Relaxed crystal structures

Ti3N2Se (P63/mmc), relaxed in r2SCAN:
{"group": "P6_3/mmc", "cell": {"a": 3.145, "c": 16.505}, "sites": [["Ti", "2a", 0, 0, 0], ["Ti", "4f", "1/3", "2/3", 0.1366], ["N", "4f", "1/3", "2/3", 0.5729], ["Se", "2b", 0, 0, 0.25]]}

Zr2H3Se (P63/mmc), relaxed in r2SCAN:
{"group": "P6_3/mmc", "cell": {"a": 3.498, "c": 12.869}, "sites": [["Zr", "4f", "1/3", "2/3", 0.105], ["H", "4f", "1/3", "2/3", 0.5615], ["H", "2a", 0, 0, 0], ["Se", "2b", 0, 0, 0.25]]}

Ti3C2Se (P63/mmc), relaxed in r2SCAN:
{"group": "P6_3/mmc", "cell": {"a": 3.203, "c": 16.589}, "sites": [["Ti", "2a", 0, 0, 0], ["Ti", "4f", "1/3", "2/3", 0.1381], ["C", "4f", "1/3", "2/3", 0.576], ["Se", "2b", 0, 0, 0.25]]}

Ti3C2Se (P-3m1), relaxed in r2SCAN:
{"group": "P-3m1", "cell": {"a": 3.21, "c": 8.354}, "sites": [["Ti", "1a", 0, 0, 0], ["Ti", "2d", "1/3", "2/3", 0.272], ["C", "2d", "1/3", "2/3", 0.8479], ["Se", "1b", 0, 0, 0.5]]}

Sc3N2Se (P63/mmc), relaxed in r2SCAN:
{"group": "P6_3/mmc", "cell": {"a": 3.34, "c": 17.315}, "sites": [["Sc", "2a", 0, 0, 0], ["Sc", "4f", "1/3", "2/3", 0.1402], ["N", "4f", "1/3", "2/3", 0.5764], ["Se", "2b", 0, 0, 0.25]]}

Ti3P2Se (P63/mmc), relaxed in r2SCAN:
{"group": "P6_3/mmc", "cell": {"a": 3.566, "c": 17.696}, "sites": [["Ti", "2a", 0, 0, 0], ["Ti", "4f", "1/3", "2/3", 0.1542], ["P", "4f", "1/3", "2/3", 0.5798], ["Se", "2b", 0, 0, 0.25]]}

Ti3P2Se (P63/mmc), relaxed in r2SCAN:
{"group": "P6_3/mmc", "cell": {"a": 3.518, "c": 18.375}, "sites": [["Ti", "2a", 0, 0, 0], ["Ti", "4e", 0, 0, 0.1586], ["P", "4f", "1/3", "2/3", 0.0808], ["Se", "2d", "1/3", "2/3", 0.75]]}

Nb3C2Se (P63/mmc), relaxed in PBEsol:
{"group": "P6_3/mmc", "cell": {"a": 3.181, "c": 17.731}, "sites": [["Nb", "2a", 0, 0, 0], ["Nb", "4f", "1/3", "2/3", 0.1416], ["C", "4f", "1/3", "2/3", 0.5733], ["Se", "2d", "1/3", "2/3", 0.75]]}

Ti3N2Se (P-6m2), relaxed in r2SCAN:
{"group": "P-6m2", "cell": {"a": 3.102, "c": 8.471}, "sites": [["Ti", "1a", 0, 0, 0], ["Ti", "2i", "2/3", "1/3", 0.278], ["N", "2h", "1/3", "2/3", 0.1524], ["Se", "1b", 0, 0, 0.5]]}

Ti3C2Se (P-3m1), relaxed in PBEsol:
{"group": "P-3m1", "cell": {"a": 3.178, "c": 8.297}, "sites": [["Ti", "1a", 0, 0, 0], ["Ti", "2d", "1/3", "2/3", 0.272], ["C", "2d", "1/3", "2/3", 0.8491], ["Se", "1b", 0, 0, 0.5]]}

Ti2H3Se (P-3m1), relaxed in r2SCAN:
{"group": "P-3m1", "cell": {"a": 3.287, "c": 13.928}, "sites": [["Ti", "2d", "1/3", "2/3", 0.0861], ["Ti", "2c", 0, 0, 0.2599], ["H", "2d", "1/3", "2/3", 0.9517], ["H", "2d", "1/3", "2/3", 0.2208], ["H", "2c", 0, 0, 0.1247], ["Se", "2d", "1/3", "2/3", 0.6236]]}

Zr2H3Se (P-3m1), relaxed in PBEsol:
{"group": "P-3m1", "cell": {"a": 3.499, "c": 14.22}, "sites": [["Zr", "2d", "1/3", "2/3", 0.0921], ["Zr", "2c", 0, 0, 0.2774], ["H", "2d", "1/3", "2/3", 0.9486], ["H", "2d", "1/3", "2/3", 0.2353], ["H", "2c", 0, 0, 0.1334], ["Se", "2d", "1/3", "2/3", 0.6043]]}

Ni3H2Se (I4/mmm), relaxed in PBEsol:
{"group": "I4/mmm", "cell": {"a": 3.618, "c": 18.013}, "sites": [["Ni", "2a", 0, 0, 0], ["Ni", "2b", 0, 0, 0.5], ["Ni", "8g", 0, 0.5, 0.1035], ["H", "4c", 0, 0.5, 0], ["H", "4e", 0, 0, 0.4027], ["Se", "4e", 0, 0, 0.1849]]}

Ni3H2Se (P4/nmm), relaxed in PBEsol:
{"group": "P4/nmm", "origin": 2, "cell": {"a": 3.621, "c": 8.977}, "sites": [["Ni", "2c", 0.25, 0.25, 1.0023], ["Ni", "4f", 0.75, 0.25, 0.2073], ["H", "2a", 0.75, 0.25, 0], ["H", "2c", 0.25, 0.25, 0.8068], ["Se", "2c", 0.25, 0.25, 0.3703]]}

Ni3H2Se (P4/nmm), relaxed in r2SCAN:
{"group": "P4/nmm", "origin": 2, "cell": {"a": 3.639, "c": 9.348}, "sites": [["Ni", "2c", 0.25, 0.25, 0.003], ["Ni", "4f", 0.75, 0.25, 0.2004], ["H", "2a", 0.75, 0.25, 0], ["H", "2c", 0.25, 0.25, 0.8175], ["Se", "2c", 0.25, 0.25, 0.3563]]}

Sc3SeS2 (Fddd), relaxed in r2SCAN:
{"group": "Fddd", "origin": 2, "cell": {"a": 7.492, "b": 10.593, "c": 22.465}, "sites": [["Sc", "16e", 0.4011, 0.125, 0.125], ["Sc", "32h", 0.1357, 0.3865, 0.206], ["S", "16g", 0.125, 0.125, 0.3726], ["S", "16g", 0.125, 0.125, 0.5388], ["Se", "16g", 0.125, 0.125, 0.0426]]}
